Relaxed structures: BeCu2PbSe4

Shear strain was applied to BeCu2PbSe4 between [010] and [001]. The strain is the decrease of the right angle between them, in hundredths of a radian. Indices refer to the conventional cell of the ordered crystal (Ama2). Only the atoms relaxed in the strained cells.

BeCu2PbSe4 (Ama2), relaxed in PBEsol (GPAW):
{"group": "Ama2", "cell": {"a": 7.873, "b": 7.91, "c": 11.35}, "sites": [["Be", "4a", 0, 0, 0.9993], ["Cu", "4a", 0, 0, 0.4984], ["Cu", "4b", 0.25, 0.2493, 0.7517], ["Pb", "4b", 0.25, 0.2676, 0.2487], ["Se", "4b", 0.25, 0.038, 0.6072], ["Se", "4b", 0.25, 0.4782, 0.609], ["Se", "8c", 0.0267, 0.2397, 0.8929]]}

BeCu2PbSe4 (Ama2), +1.5% shear strain between [010] and [001], relaxed in r2SCAN (VASP):
{"group": "Pm", "cell": {"a": 6.9, "b": 7.945, "c": 6.998, "beta": 109.96}, "sites": [["Be", "2c", 0.9979, 0.2502, 0.5009], ["Cu", "1a", 0.0023, 0, 0.9983], ["Cu", "1b", 0.5047, 0.5, 0.5025], ["Cu", "2c", 0.4998, 0.2502, 0.0015], ["Pb", "1a", 0.5177, 0, 0.5206], ["Pb", "1b", 0.9841, 0.5, 0.9857], ["Se", "1a", 0.0891, 0, 0.3699], ["Se", "1a", 0.6437, 0, 0.9282], ["Se", "1b", 0.1291, 0.5, 0.4117], ["Se", "1b", 0.5716, 0.5, 0.8561], ["Se", "2c", 0.1303, 0.224, 0.8444], ["Se", "2c", 0.6508, 0.2751, 0.3668]]}

BeCu2PbSe4 (Ama2), +1.5% shear strain between [010] and [001], relaxed in PBEsol (GPAW):
{"group": "Pm", "cell": {"a": 6.867, "b": 7.874, "c": 6.964, "beta": 110.22}, "sites": [["Be", "2c", 0.9989, 0.25, 0.5002], ["Cu", "1a", 0.0035, 0, 0.9997], ["Cu", "1b", 0.5041, 0.5, 0.5012], ["Cu", "2c", 0.4989, 0.2504, 0.0021], ["Pb", "1a", 0.5183, 0, 0.5214], ["Pb", "1b", 0.9832, 0.5, 0.9854], ["Se", "1a", 0.0878, 0, 0.3688], ["Se", "1a", 0.6449, 0, 0.9308], ["Se", "1b", 0.1302, 0.5, 0.413], ["Se", "1b", 0.5687, 0.5, 0.8544], ["Se", "2c", 0.131, 0.2228, 0.8445], ["Se", "2c", 0.6509, 0.2762, 0.3659]]}

BeCu2PbSe4 (Ama2), +3% shear strain between [010] and [001], relaxed in r2SCAN (VASP):
{"group": "Pm", "cell": {"a": 6.851, "b": 7.945, "c": 7.047, "beta": 109.97}, "sites": [["Be", "2c", 0.9971, 0.2503, 0.5002], ["Cu", "1a", 0.004, 0, 0.9988], ["Cu", "1b", 0.5062, 0.5, 0.5053], ["Cu", "2c", 0.501, 0.2506, 0.0023], ["Pb", "1a", 0.5186, 0, 0.5225], ["Pb", "1b", 0.9878, 0.5, 0.9879], ["Se", "1a", 0.0885, 0, 0.3686], ["Se", "1a", 0.6433, 0, 0.928], ["Se", "1b", 0.1286, 0.5, 0.4128], ["Se", "1b", 0.5723, 0.5, 0.8564], ["Se", "2c", 0.129, 0.2233, 0.8417], ["Se", "2c", 0.6482, 0.2748, 0.3656]]}

BeCu2PbSe4 (Ama2), +3% shear strain between [010] and [001], relaxed in PBEsol (GPAW):
{"group": "Pm", "cell": {"a": 6.818, "b": 7.874, "c": 7.013, "beta": 110.22}, "sites": [["Be", "2c", 0.9985, 0.25, 0.4998], ["Cu", "1a", 0.0057, 0, 0.0017], ["Cu", "1b", 0.506, 0.5, 0.5037], ["Cu", "2c", 0.4993, 0.2507, 0.0026], ["Pb", "1a", 0.5197, 0, 0.5229], ["Pb", "1b", 0.9865, 0.5, 0.9876], ["Se", "1a", 0.0876, 0, 0.3681], ["Se", "1a", 0.6443, 0, 0.93], ["Se", "1b", 0.1299, 0.5, 0.4142], ["Se", "1b", 0.5689, 0.5, 0.8543], ["Se", "2c", 0.1293, 0.2219, 0.8421], ["Se", "2c", 0.6486, 0.276, 0.3643]]}

BeCu2PbSe4 (Ama2), +4.5% shear strain between [010] and [001], relaxed in r2SCAN (VASP):
{"group": "Pm", "cell": {"a": 6.802, "b": 7.945, "c": 7.096, "beta": 109.98}, "sites": [["Be", "2c", 0.9963, 0.2506, 0.4998], ["Cu", "1a", 0.0076, 0, 0.0026], ["Cu", "1b", 0.5083, 0.5, 0.5072], ["Cu", "2c", 0.5007, 0.2508, 0.0017], ["Pb", "1a", 0.5204, 0, 0.5241], ["Pb", "1b", 0.9915, 0.5, 0.9906], ["Se", "1a", 0.0885, 0, 0.3686], ["Se", "1a", 0.6435, 0, 0.9277], ["Se", "1b", 0.1283, 0.5, 0.4146], ["Se", "1b", 0.5727, 0.5, 0.856], ["Se", "2c", 0.1269, 0.2222, 0.8392], ["Se", "2c", 0.6456, 0.2745, 0.3635]]}

BeCu2PbSe4 (Ama2), +4.5% shear strain between [010] and [001], relaxed in PBEsol (GPAW):
{"group": "Pm", "cell": {"a": 6.77, "b": 7.874, "c": 7.062, "beta": 110.23}, "sites": [["Be", "2c", 0.9979, 0.25, 0.4993], ["Cu", "1a", 0.0079, 0, 0.0037], ["Cu", "1b", 0.5079, 0.5, 0.5062], ["Cu", "2c", 0.4995, 0.2511, 0.0029], ["Pb", "1a", 0.5212, 0, 0.5243], ["Pb", "1b", 0.9906, 0.5, 0.9901], ["Se", "1a", 0.0873, 0, 0.3672], ["Se", "1a", 0.6437, 0, 0.9294], ["Se", "1b", 0.1296, 0.5, 0.4158], ["Se", "1b", 0.5697, 0.5, 0.8544], ["Se", "2c", 0.1274, 0.2208, 0.8394], ["Se", "2c", 0.6462, 0.2758, 0.3628]]}
